MgCd3Zr4Bi4 (Amm2)

This crystal was modelled from MgHfBi (I4/mmm; itself a constructed crystal) by replacing 75% of the Mg by Cd in an ordered pattern, then replacing Hf by Zr.

Method
VASP relaxed the cell in r2SCAN, with PBE PAW potentials (Mg, Zr_sv, Cd, Bi_d), a 450 eV cutoff, Gaussian smearing of 0.1 eV. A copy was also relaxed with PBEsol (VASP) and the machine-learned potential PET-OMat-S.

Computing times, on virtual CPUs of a shared Intel Xeon server
Method | k-points | One run
r2SCAN (VASP) | 5×5×5 | 3.6 min on 4 CPUs
PBEsol (VASP) | 5×5×5 | 3.4 min on 2 CPUs
r2SCAN-L (VASP) | 5×5×5 | 2.5 min on 12 CPUs
PET-OMat-S | n/a | under 1 s on 1 CPU
One run is the wall time to compute the 12-atom cell from scratch, at fixed geometry with those k-points, plus any analysis of its bands, orbitals and charges, which differs between methods.

In a related crystal, the density of states within 0.4 eV of E_F still moved on a denser k-mesh. The density of states is a broadened average over interpolated bands, and can be 20% or more from the value at the Fermi level itself.

Structure
The crystal is orthorhombic (Amm2). Its primitive cell in extended XYZ format, in Å:
12
Lattice="-4.5086 4.5086 0 -4.5094 -4.5094 0 2.2547 2.2547 7.4294" pbc="T T T"
Cd 0 0 2.165
Cd -4.509 0 2.175
Cd -2.255 -2.255 5.291
Mg -2.254 2.254 5.153
Zr -4.515 2.248 0.008
Zr -4.503 -2.249 0.008
Zr -2.261 -0.007 0.008
Zr -6.757 0.006 0.008
Bi 0 0 5.222
Bi -4.509 0 5.232
Bi -2.254 2.254 2.207
Bi -2.255 -2.255 2.24

Properties
Property | r2SCAN | PBEsol | PET-OMat-S
Formation energy (eV/atom) | −0.317 | −0.288 | −0.228
Volume per atom (Å³) | 25.17 | 24.30 | 25.68
Bulk modulus (GPa) | n/a | n/a | 55
Density of states within 0.4 eV of E_F (states/eV per atom) | 0.45 | 0.48 | n/a

It has no band gap in r2SCAN, and the states at the Fermi level are mainly Zr d.

Stability
At 0 K, PET-OMat-S finds no imaginary vibration in a supercell of 48 atoms.